Relaxed structures from a DFT study of Zr at the Σ3 (112)[1-10] symmetric tilt grain boundary in bcc Mo

They can include metastable forms and reference structures, such as a clean host or a free molecule. Learned potentials proposed many of the starting structures, and made any amorphous part.

A periodic cell (119 Mo and 1 Zr atoms), relaxed in r2SCAN with the first 18 atoms held:
120
Lattice="8.9117 0 0 4.4559 8.186 0 0 0 25.8702" pbc="T T T"
Mo 2.228 0.467 0
Mo 6.684 0.467 0
Mo 2.228 3.196 0
Mo 6.684 3.196 0
Mo 6.684 5.924 0
Mo 11.14 5.924 0
Mo 4.456 2.271 1.358
Mo 8.912 2.271 1.358
Mo 4.456 5 1.358
Mo 8.912 5 1.358
Mo 4.456 7.728 1.358
Mo 8.912 7.728 1.358
Mo 4.456 2.271 24.513
Mo 8.912 2.271 24.513
Mo 4.456 5 24.513
Mo 8.912 5 24.513
Mo 4.456 7.728 24.513
Mo 8.912 7.728 24.513
Mo 2.227 1.371 2.607
Mo 6.683 1.371 2.608
Mo 6.683 4.1 2.607
Mo 11.139 4.099 2.607
Mo 6.683 6.829 2.608
Mo 11.139 6.829 2.607
Mo 4.454 0.447 3.891
Mo 8.909 0.447 3.891
Mo 4.454 3.174 3.891
Mo 8.91 3.174 3.891
Mo 4.453 5.902 3.89
Mo 8.909 5.902 3.89
Mo 2.224 2.266 5.17
Mo 6.68 2.269 5.17
Mo 6.68 4.996 5.169
Mo 11.136 4.999 5.168
Mo 6.68 7.723 5.168
Mo 11.136 7.725 5.17
Mo 4.452 1.362 6.458
Mo 8.909 1.362 6.458
Mo 4.452 4.09 6.456
Mo 8.909 4.09 6.456
Mo 4.455 6.824 6.455
Mo 8.905 6.823 6.455
Mo 6.68 0.455 7.744
Mo 2.225 3.188 7.738
Mo 6.68 3.183 7.748
Mo 11.136 5.912 7.742
Mo 2.225 0.459 7.755
Mo 6.68 5.91 7.752
Mo 4.457 2.279 9.023
Mo 8.9 2.279 9.023
Mo 4.446 5.013 9.014
Mo 8.911 5.013 9.014
Mo 4.444 7.73 9.025
Mo 8.912 7.73 9.025
Mo 2.22 1.338 10.273
Mo 6.677 1.34 10.311
Mo 6.676 4.075 10.322
Mo 11.132 4.083 10.302
Mo 6.677 6.797 10.313
Mo 11.132 6.809 10.304
Mo 4.488 3.204 11.545
Mo 8.862 3.205 11.545
Mo 4.453 0.44 11.565
Mo 8.897 0.44 11.566
Mo 4.442 5.912 11.567
Mo 8.908 5.912 11.567
Zr 2.219 2.237 12.937
Mo 6.673 2.25 12.938
Mo 6.673 4.989 12.938
Mo 11.129 5.057 12.938
Mo 6.673 7.628 12.938
Mo 11.129 7.721 12.938
Mo 4.452 0.435 14.307
Mo 8.896 0.435 14.307
Mo 4.487 3.199 14.327
Mo 8.861 3.199 14.326
Mo 4.441 5.907 14.304
Mo 8.906 5.907 14.304
Mo 2.219 1.335 15.599
Mo 6.675 1.337 15.562
Mo 6.675 4.072 15.551
Mo 11.131 4.08 15.57
Mo 6.675 6.794 15.56
Mo 11.132 6.806 15.569
Mo 4.456 2.275 16.85
Mo 8.899 2.275 16.85
Mo 4.444 7.727 16.848
Mo 8.912 7.726 16.847
Mo 4.445 5.01 16.859
Mo 8.911 5.009 16.859
Mo 2.224 0.455 18.117
Mo 6.679 0.451 18.128
Mo 2.224 3.184 18.133
Mo 6.679 3.179 18.124
Mo 6.679 5.906 18.121
Mo 11.135 5.908 18.13
Mo 4.451 1.359 19.414
Mo 8.908 1.359 19.414
Mo 4.451 4.088 19.415
Mo 8.908 4.088 19.415
Mo 4.454 6.821 19.416
Mo 8.905 6.821 19.416
Mo 2.224 2.265 20.701
Mo 6.68 2.268 20.703
Mo 6.68 4.995 20.703
Mo 11.136 4.998 20.704
Mo 6.68 7.722 20.704
Mo 11.136 7.724 20.703
Mo 4.453 0.445 21.98
Mo 8.908 0.445 21.98
Mo 4.453 3.173 21.98
Mo 8.909 3.172 21.98
Mo 4.453 5.9 21.981
Mo 8.909 5.9 21.981
Mo 2.227 1.369 23.264
Mo 6.683 1.369 23.263
Mo 6.683 4.098 23.265
Mo 11.139 4.098 23.264
Mo 6.683 6.827 23.264
Mo 11.139 6.827 23.265

A periodic cell (119 Mo and 1 Zr atoms), relaxed in r2SCAN with the first 18 atoms held:
120
Lattice="8.9117 0 0 4.4559 8.186 0 0 0 25.8702" pbc="T T T"
Mo 2.228 0.467 0
Mo 6.684 0.467 0
Mo 2.228 3.196 0
Mo 6.684 3.196 0
Mo 6.684 5.924 0
Mo 11.14 5.924 0
Mo 4.456 2.271 1.358
Mo 8.912 2.271 1.358
Mo 4.456 5 1.358
Mo 8.912 5 1.358
Mo 4.456 7.728 1.358
Mo 8.912 7.728 1.358
Mo 4.456 2.271 24.513
Mo 8.912 2.271 24.513
Mo 4.456 5 24.513
Mo 8.912 5 24.513
Mo 4.456 7.728 24.513
Mo 8.912 7.728 24.513
Mo 2.227 1.373 2.608
Mo 6.683 1.373 2.608
Mo 6.683 4.101 2.606
Mo 11.138 4.101 2.606
Mo 6.683 6.831 2.607
Mo 11.139 6.831 2.607
Mo 4.453 0.45 3.891
Mo 8.91 0.449 3.895
Mo 4.454 3.179 3.892
Mo 8.909 3.18 3.891
Mo 4.453 5.905 3.891
Mo 8.909 5.906 3.892
Mo 2.223 2.274 5.169
Mo 6.68 2.274 5.169
Mo 6.678 5.007 5.17
Mo 11.138 5.007 5.17
Mo 6.679 7.731 5.173
Mo 11.136 7.731 5.173
Mo 4.452 1.368 6.461
Mo 8.908 1.374 6.45
Mo 4.452 4.095 6.464
Mo 8.908 4.097 6.457
Mo 4.452 6.833 6.468
Mo 8.908 6.828 6.456
Mo 2.229 0.465 7.745
Mo 6.675 0.465 7.745
Mo 2.221 3.199 7.739
Mo 6.683 3.199 7.739
Mo 6.684 5.916 7.746
Mo 11.132 5.916 7.746
Mo 4.45 2.283 9.037
Mo 8.906 2.291 9.029
Mo 4.45 5.011 9.029
Mo 8.906 5.025 9.015
Mo 4.449 7.729 8.996
Mo 8.906 7.735 9.024
Mo 2.256 1.383 10.296
Mo 6.639 1.383 10.295
Mo 6.675 4.091 10.311
Mo 11.133 4.091 10.311
Mo 6.675 6.817 10.32
Mo 11.132 6.817 10.321
Mo 4.446 0.478 11.577
Zr 8.903 0.514 11.641
Mo 4.446 3.217 11.575
Mo 8.902 3.292 11.563
Mo 4.447 5.874 11.573
Mo 8.902 5.923 11.552
Mo 2.242 2.26 12.965
Mo 6.647 2.261 12.964
Mo 6.674 4.985 12.952
Mo 11.126 4.985 12.952
Mo 6.75 7.697 12.974
Mo 11.051 7.697 12.973
Mo 4.445 0.432 14.319
Mo 8.901 3.135 14.287
Mo 4.444 3.167 14.294
Mo 4.445 5.911 14.292
Mo 8.901 5.873 14.303
Mo 8.901 0.419 14.397
Mo 2.229 1.341 15.57
Mo 6.663 1.341 15.57
Mo 2.219 4.068 15.561
Mo 6.674 4.067 15.56
Mo 6.684 6.782 15.571
Mo 11.12 6.783 15.571
Mo 4.448 2.264 16.844
Mo 4.449 4.991 16.843
Mo 8.905 4.982 16.846
Mo 4.449 7.723 16.844
Mo 8.905 2.273 16.854
Mo 8.905 7.713 16.851
Mo 2.223 0.443 18.129
Mo 6.677 0.444 18.129
Mo 2.223 3.171 18.127
Mo 6.677 3.171 18.126
Mo 6.675 5.901 18.125
Mo 11.137 5.901 18.125
Mo 4.45 1.352 19.415
Mo 8.907 1.351 19.413
Mo 4.451 4.08 19.413
Mo 8.906 4.083 19.415
Mo 4.451 6.807 19.419
Mo 8.907 6.806 19.413
Mo 2.223 2.262 20.702
Mo 6.679 2.262 20.702
Mo 6.68 4.989 20.704
Mo 11.134 4.989 20.704
Mo 6.679 7.719 20.704
Mo 11.134 7.719 20.704
Mo 4.452 0.44 21.979
Mo 8.908 0.442 21.981
Mo 4.452 3.169 21.979
Mo 8.908 3.167 21.979
Mo 4.452 5.898 21.978
Mo 8.908 5.898 21.98
Mo 2.227 1.368 23.264
Mo 6.683 1.368 23.264
Mo 6.683 4.097 23.262
Mo 11.139 4.097 23.263
Mo 6.682 6.825 23.263
Mo 11.139 6.825 23.263

A periodic cell (119 Mo and 1 Zr atoms), relaxed in r2SCAN with the first 18 atoms held:
120
Lattice="8.9117 0 0 4.4559 8.186 0 0 0 25.8702" pbc="T T T"
Mo 2.228 0.467 0
Mo 6.684 0.467 0
Mo 2.228 3.196 0
Mo 6.684 3.196 0
Mo 6.684 5.924 0
Mo 11.14 5.924 0
Mo 4.456 2.271 1.358
Mo 8.912 2.271 1.358
Mo 4.456 5 1.358
Mo 8.912 5 1.358
Mo 4.456 7.728 1.358
Mo 8.912 7.728 1.358
Mo 4.456 2.271 24.513
Mo 8.912 2.271 24.513
Mo 4.456 5 24.513
Mo 8.912 5 24.513
Mo 4.456 7.728 24.513
Mo 8.912 7.728 24.513
Mo 2.227 1.367 2.609
Mo 6.683 1.369 2.607
Mo 6.683 4.097 2.608
Mo 11.138 4.099 2.607
Mo 6.683 6.824 2.606
Mo 11.139 6.826 2.608
Mo 4.453 0.442 3.894
Mo 8.91 0.442 3.894
Mo 4.453 3.17 3.891
Mo 8.91 3.17 3.891
Mo 4.455 5.902 3.891
Mo 8.907 5.902 3.891
Mo 2.224 2.266 5.162
Mo 6.68 2.261 5.174
Mo 6.68 4.988 5.177
Mo 11.136 4.991 5.167
Mo 6.68 7.723 5.179
Mo 11.136 7.718 5.17
Mo 4.459 1.355 6.458
Mo 8.901 1.355 6.458
Mo 4.448 4.087 6.453
Mo 8.912 4.087 6.453
Mo 4.447 6.806 6.458
Mo 8.913 6.806 6.458
Mo 2.224 0.432 7.707
Mo 6.681 0.431 7.748
Mo 2.224 3.179 7.743
Mo 11.136 5.902 7.742
Mo 6.68 3.172 7.759
Mo 6.68 5.895 7.751
Mo 4.493 2.28 9.013
Mo 8.863 2.281 9.014
Mo 4.451 4.993 9.03
Mo 8.906 4.993 9.03
Mo 4.439 7.712 9.032
Mo 8.917 7.712 9.031
Zr 2.22 1.333 10.338
Mo 6.676 1.342 10.326
Mo 6.676 4.083 10.333
Mo 11.132 4.111 10.32
Mo 6.676 6.748 10.324
Mo 11.132 6.778 10.314
Mo 4.496 0.421 11.611
Mo 8.853 0.42 11.611
Mo 4.46 3.188 11.591
Mo 8.89 3.188 11.591
Mo 4.447 5.899 11.588
Mo 8.902 5.899 11.588
Mo 11.129 4.989 12.949
Mo 11.129 7.72 12.931
Mo 2.217 2.28 12.997
Mo 6.673 2.272 12.958
Mo 6.673 4.992 12.96
Mo 6.672 7.714 12.967
Mo 4.443 0.469 14.321
Mo 8.904 0.469 14.321
Mo 4.45 3.196 14.315
Mo 8.896 3.196 14.315
Mo 4.443 5.921 14.305
Mo 8.904 5.921 14.305
Mo 2.219 1.365 15.576
Mo 6.675 1.36 15.559
Mo 6.675 4.092 15.561
Mo 11.131 4.095 15.565
Mo 6.675 6.822 15.557
Mo 11.131 6.822 15.557
Mo 4.45 2.291 16.849
Mo 8.904 2.291 16.849
Mo 4.449 5.019 16.846
Mo 8.905 5.019 16.846
Mo 4.449 7.745 16.845
Mo 8.906 7.745 16.845
Mo 2.223 0.463 18.123
Mo 6.678 0.462 18.123
Mo 2.223 3.193 18.127
Mo 6.678 3.191 18.123
Mo 6.678 5.921 18.123
Mo 11.135 5.921 18.124
Mo 4.451 1.369 19.414
Mo 8.906 1.368 19.414
Mo 4.451 4.099 19.413
Mo 8.907 4.099 19.413
Mo 4.451 6.826 19.413
Mo 8.907 6.826 19.413
Mo 2.223 2.275 20.701
Mo 6.679 2.275 20.701
Mo 6.679 5.003 20.701
Mo 11.135 5.004 20.702
Mo 6.679 7.732 20.702
Mo 11.135 7.732 20.701
Mo 4.452 0.45 21.979
Mo 8.909 0.45 21.979
Mo 4.452 3.178 21.979
Mo 8.909 3.178 21.979
Mo 4.453 5.907 21.978
Mo 8.908 5.907 21.978
Mo 2.227 1.373 23.263
Mo 6.683 1.373 23.263
Mo 6.683 4.101 23.263
Mo 11.139 4.102 23.263
Mo 6.683 6.83 23.263
Mo 11.139 6.83 23.263

A slab (119 Mo and 1 Zr atoms), relaxed in r2SCAN with the first 18 atoms held:
120
Lattice="8.9117 0 0 4.4559 8.186 0 0 0 37.14" pbc="T T F"
Mo 4.454 2.361 16.59
Mo 8.91 2.361 16.59
Mo 4.454 5.09 16.59
Mo 8.91 5.09 16.59
Mo 4.454 7.818 16.59
Mo 8.91 7.818 16.59
Mo 2.226 0.507 17.919
Mo 6.682 0.507 17.919
Mo 2.226 3.236 17.919
Mo 6.682 3.236 17.919
Mo 6.682 5.965 17.919
Mo 11.138 5.965 17.919
Mo 4.454 2.205 19.281
Mo 8.91 2.205 19.281
Mo 4.454 4.934 19.281
Mo 8.91 4.934 19.281
Mo 4.454 7.663 19.281
Mo 8.91 7.663 19.281
Mo 4.452 0.482 6.511
Mo 8.908 0.482 6.511
Mo 4.452 3.211 6.511
Mo 8.908 3.211 6.511
Mo 4.452 5.939 6.511
Mo 8.908 5.939 6.511
Mo 2.225 1.407 7.586
Mo 6.68 1.407 7.586
Mo 6.68 4.136 7.586
Mo 11.136 4.135 7.586
Mo 6.68 6.864 7.585
Mo 11.136 6.864 7.586
Mo 4.454 2.392 8.879
Mo 8.91 2.392 8.879
Mo 4.454 5.121 8.879
Mo 8.91 5.121 8.879
Mo 4.454 7.849 8.879
Mo 8.91 7.849 8.879
Mo 2.227 0.547 10.158
Mo 6.682 0.547 10.158
Mo 2.227 3.275 10.158
Mo 6.682 3.275 10.158
Mo 6.682 6.004 10.158
Mo 11.138 6.004 10.158
Mo 4.454 1.45 11.486
Mo 8.91 1.45 11.486
Mo 4.455 4.179 11.486
Mo 8.91 4.179 11.486
Mo 4.454 6.908 11.486
Mo 8.91 6.908 11.486
Mo 2.226 2.341 12.752
Mo 6.682 2.341 12.752
Mo 6.682 5.07 12.752
Mo 11.138 5.07 12.752
Mo 6.682 7.798 12.752
Mo 11.138 7.798 12.752
Mo 4.455 0.536 14.034
Mo 8.91 0.536 14.034
Mo 4.454 3.264 14.034
Mo 8.91 3.264 14.034
Mo 4.454 5.993 14.035
Mo 8.91 5.993 14.035
Mo 2.226 1.451 15.311
Mo 6.682 1.451 15.311
Mo 6.682 4.18 15.311
Mo 11.138 4.18 15.311
Mo 6.682 6.909 15.311
Mo 11.138 6.908 15.311
Mo 2.226 1.326 20.532
Mo 6.682 1.325 20.534
Mo 2.226 4.053 20.534
Mo 6.682 4.054 20.532
Mo 6.682 6.784 20.535
Mo 11.138 6.783 20.533
Mo 4.455 0.399 21.829
Mo 8.91 0.399 21.829
Mo 4.454 3.127 21.832
Mo 8.911 3.126 21.831
Mo 4.454 5.854 21.829
Mo 8.911 5.854 21.829
Mo 2.227 2.224 23.108
Mo 6.683 2.228 23.101
Mo 6.683 4.956 23.102
Mo 11.139 4.957 23.103
Mo 6.683 7.682 23.098
Mo 11.139 7.682 23.104
Mo 4.452 1.305 24.399
Mo 8.915 1.306 24.399
Mo 4.454 4.032 24.395
Mo 8.914 4.033 24.396
Mo 4.458 6.769 24.396
Mo 8.91 6.768 24.395
Mo 2.228 0.416 25.682
Mo 6.683 0.41 25.654
Mo 2.228 3.142 25.659
Mo 6.683 3.135 25.662
Mo 6.684 5.866 25.661
Mo 11.14 5.859 25.667
Mo 4.455 2.234 26.981
Mo 8.912 2.233 26.981
Mo 4.446 4.965 26.977
Mo 8.919 4.966 26.976
Mo 4.449 7.686 26.982
Mo 8.918 7.686 26.982
Mo 2.227 1.337 28.247
Mo 6.684 1.342 28.256
Mo 2.228 4.046 28.303
Mo 6.684 4.078 28.258
Mo 6.684 6.793 28.258
Mo 11.139 6.818 28.256
Mo 4.428 0.384 29.549
Mo 8.938 0.383 29.549
Mo 4.493 3.121 29.534
Mo 8.873 3.122 29.534
Mo 4.442 5.838 29.546
Mo 8.925 5.838 29.546
Mo 6.684 2.145 30.637
Mo 6.683 4.895 30.63
Mo 11.139 4.972 30.63
Mo 6.684 7.553 30.632
Mo 11.141 7.683 30.631
Zr 2.227 2.144 30.964

A slab (120 Mo and 1 Zr atoms), relaxed in r2SCAN with the first 18 atoms held:
121
Lattice="8.9117 0 0 4.4559 8.186 0 0 0 37.14" pbc="T T F"
Mo 4.454 2.361 16.59
Mo 8.91 2.361 16.59
Mo 4.454 5.09 16.59
Mo 8.91 5.09 16.59
Mo 4.454 7.818 16.59
Mo 8.91 7.818 16.59
Mo 2.226 0.507 17.919
Mo 6.682 0.507 17.919
Mo 2.226 3.236 17.919
Mo 6.682 3.236 17.919
Mo 6.682 5.965 17.919
Mo 11.138 5.965 17.919
Mo 4.454 2.205 19.281
Mo 8.91 2.205 19.281
Mo 4.454 4.934 19.281
Mo 8.91 4.934 19.281
Mo 4.454 7.663 19.281
Mo 8.91 7.663 19.281
Mo 4.452 0.482 6.511
Mo 8.908 0.482 6.511
Mo 4.452 3.211 6.511
Mo 8.908 3.211 6.511
Mo 4.452 5.939 6.511
Mo 8.908 5.939 6.511
Mo 2.225 1.407 7.586
Mo 6.68 1.407 7.586
Mo 6.68 4.135 7.586
Mo 11.136 4.135 7.586
Mo 6.681 6.864 7.586
Mo 11.136 6.864 7.586
Mo 4.454 2.392 8.878
Mo 8.91 2.392 8.879
Mo 4.454 5.121 8.879
Mo 8.91 5.121 8.879
Mo 4.454 7.849 8.878
Mo 8.91 7.849 8.878
Mo 2.227 0.547 10.158
Mo 6.682 0.547 10.158
Mo 2.226 3.275 10.158
Mo 6.682 3.275 10.158
Mo 6.682 6.004 10.158
Mo 11.138 6.004 10.158
Mo 4.455 1.45 11.486
Mo 8.91 1.45 11.486
Mo 4.454 4.179 11.486
Mo 8.91 4.179 11.486
Mo 4.454 6.907 11.486
Mo 8.91 6.907 11.486
Mo 2.226 2.341 12.752
Mo 6.682 2.341 12.752
Mo 6.682 5.069 12.752
Mo 11.138 5.07 12.752
Mo 6.682 7.798 12.752
Mo 11.138 7.798 12.752
Mo 4.455 0.536 14.035
Mo 8.91 0.536 14.035
Mo 4.454 3.264 14.035
Mo 8.91 3.264 14.035
Mo 4.455 5.993 14.034
Mo 8.91 5.993 14.034
Mo 2.226 1.451 15.311
Mo 6.682 1.451 15.311
Mo 6.682 4.18 15.311
Mo 11.138 4.18 15.311
Mo 6.682 6.908 15.311
Mo 11.138 6.908 15.311
Mo 2.226 1.325 20.533
Mo 6.681 1.325 20.533
Mo 2.226 4.056 20.535
Mo 6.681 4.056 20.534
Mo 6.681 6.784 20.532
Mo 11.137 6.784 20.532
Mo 4.454 0.399 21.829
Mo 8.909 0.396 21.829
Mo 4.454 3.126 21.831
Mo 8.91 3.126 21.829
Mo 4.454 5.856 21.828
Mo 8.91 5.857 21.83
Mo 2.225 2.228 23.102
Mo 6.683 2.228 23.102
Mo 6.681 4.955 23.097
Mo 11.139 4.956 23.097
Mo 6.68 7.685 23.105
Mo 11.14 7.685 23.105
Mo 4.454 1.303 24.399
Mo 8.911 1.312 24.397
Mo 4.454 4.035 24.398
Mo 8.91 4.036 24.394
Mo 4.454 6.763 24.4
Mo 8.91 6.766 24.396
Mo 2.227 0.411 25.661
Mo 6.68 0.411 25.661
Mo 2.227 3.139 25.664
Mo 6.682 3.138 25.663
Mo 6.689 5.865 25.673
Mo 11.131 5.864 25.673
Mo 4.453 2.23 26.988
Mo 8.909 2.243 26.974
Mo 4.454 4.961 26.986
Mo 8.909 4.96 26.981
Mo 4.453 7.686 26.969
Mo 8.909 7.683 26.991
Mo 2.229 1.345 28.25
Mo 6.678 1.345 28.251
Mo 2.232 4.085 28.27
Mo 6.675 4.085 28.27
Mo 6.686 6.796 28.256
Mo 11.134 6.796 28.256
Mo 8.909 0.355 29.512
Mo 4.452 0.353 29.565
Mo 4.453 3.091 29.564
Mo 8.908 3.126 29.588
Mo 4.453 5.823 29.559
Mo 8.908 5.835 29.566
Mo 2.225 2.184 30.673
Mo 6.679 2.181 30.673
Mo 6.679 4.918 30.658
Mo 11.138 4.919 30.659
Mo 6.658 7.655 30.662
Mo 11.161 7.654 30.661
Zr 8.909 1.373 32.018

A slab (119 Mo and 1 Zr atoms), relaxed in r2SCAN with the first 18 atoms held:
120
Lattice="8.9117 0 0 4.4559 8.186 0 0 0 37.14" pbc="T T F"
Mo 4.454 2.361 16.59
Mo 8.91 2.361 16.59
Mo 4.454 5.09 16.59
Mo 8.91 5.09 16.59
Mo 4.454 7.818 16.59
Mo 8.91 7.818 16.59
Mo 2.226 0.507 17.919
Mo 6.682 0.507 17.919
Mo 2.226 3.236 17.919
Mo 6.682 3.236 17.919
Mo 6.682 5.965 17.919
Mo 11.138 5.965 17.919
Mo 4.454 2.205 19.281
Mo 8.91 2.205 19.281
Mo 4.454 4.934 19.281
Mo 8.91 4.934 19.281
Mo 4.454 7.663 19.281
Mo 8.91 7.663 19.281
Mo 4.452 0.481 6.513
Mo 8.908 0.481 6.513
Mo 4.452 3.21 6.513
Mo 8.908 3.21 6.513
Mo 4.452 5.939 6.513
Mo 8.908 5.939 6.513
Mo 2.224 1.406 7.587
Mo 6.68 1.406 7.587
Mo 6.68 4.135 7.587
Mo 11.136 4.135 7.587
Mo 6.68 6.863 7.588
Mo 11.136 6.863 7.588
Mo 4.454 2.391 8.88
Mo 8.91 2.391 8.88
Mo 4.454 5.12 8.88
Mo 8.91 5.12 8.88
Mo 4.454 7.849 8.88
Mo 8.91 7.849 8.88
Mo 2.227 0.546 10.159
Mo 6.682 0.546 10.159
Mo 2.226 3.275 10.159
Mo 6.682 3.275 10.159
Mo 6.682 6.003 10.159
Mo 11.138 6.003 10.159
Mo 4.454 1.45 11.487
Mo 8.91 1.45 11.487
Mo 4.454 4.178 11.487
Mo 8.91 4.178 11.487
Mo 4.454 6.907 11.487
Mo 8.91 6.907 11.487
Mo 2.226 2.341 12.753
Mo 6.682 2.341 12.753
Mo 6.682 5.07 12.753
Mo 11.138 5.069 12.753
Mo 6.682 7.798 12.753
Mo 11.138 7.798 12.753
Mo 4.454 0.536 14.035
Mo 8.91 0.536 14.035
Mo 4.455 3.264 14.035
Mo 8.91 3.264 14.035
Mo 4.454 5.993 14.035
Mo 8.91 5.993 14.035
Mo 2.226 1.451 15.311
Mo 6.682 1.451 15.311
Mo 6.683 4.18 15.311
Mo 11.138 4.179 15.311
Mo 6.682 6.908 15.311
Mo 11.138 6.908 15.311
Mo 2.226 1.326 20.534
Mo 6.683 1.326 20.534
Mo 2.226 4.054 20.532
Mo 6.682 4.054 20.532
Mo 6.681 6.784 20.532
Mo 11.139 6.784 20.532
Mo 4.454 0.397 21.83
Mo 8.911 0.396 21.835
Mo 4.455 3.127 21.83
Mo 8.91 3.129 21.831
Mo 4.454 5.855 21.829
Mo 8.911 5.855 21.831
Mo 2.228 2.226 23.102
Mo 6.684 2.226 23.102
Mo 6.682 4.959 23.102
Mo 11.141 4.959 23.102
Mo 6.682 7.686 23.105
Mo 11.14 7.685 23.105
Mo 4.456 1.304 24.395
Mo 8.912 1.307 24.395
Mo 4.456 4.035 24.398
Mo 8.912 4.03 24.395
Mo 4.456 6.768 24.41
Mo 8.912 6.762 24.393
Mo 2.231 0.41 25.664
Mo 6.681 0.41 25.664
Mo 2.224 3.139 25.654
Mo 6.688 3.139 25.653
Mo 6.687 5.864 25.66
Mo 11.137 5.863 25.66
Mo 4.456 2.237 26.981
Mo 8.912 2.223 26.996
Mo 4.457 4.961 26.984
Mo 8.912 4.959 26.975
Mo 4.456 7.684 26.979
Mo 8.912 7.679 26.97
Mo 2.241 1.358 28.265
Mo 6.672 1.359 28.265
Mo 2.228 4.076 28.252
Mo 6.686 4.076 28.253
Mo 6.687 6.81 28.274
Mo 11.138 6.81 28.274
Mo 4.458 0.362 29.523
Mo 4.457 3.123 29.542
Mo 8.912 5.772 29.546
Mo 8.913 3.166 29.567
Mo 4.458 5.791 29.555
Zr 8.913 0.387 29.762
Mo 2.291 2.224 30.635
Mo 6.624 2.225 30.636
Mo 6.687 4.898 30.653
Mo 11.139 4.898 30.653
Mo 6.882 7.562 30.672
Mo 10.944 7.558 30.672
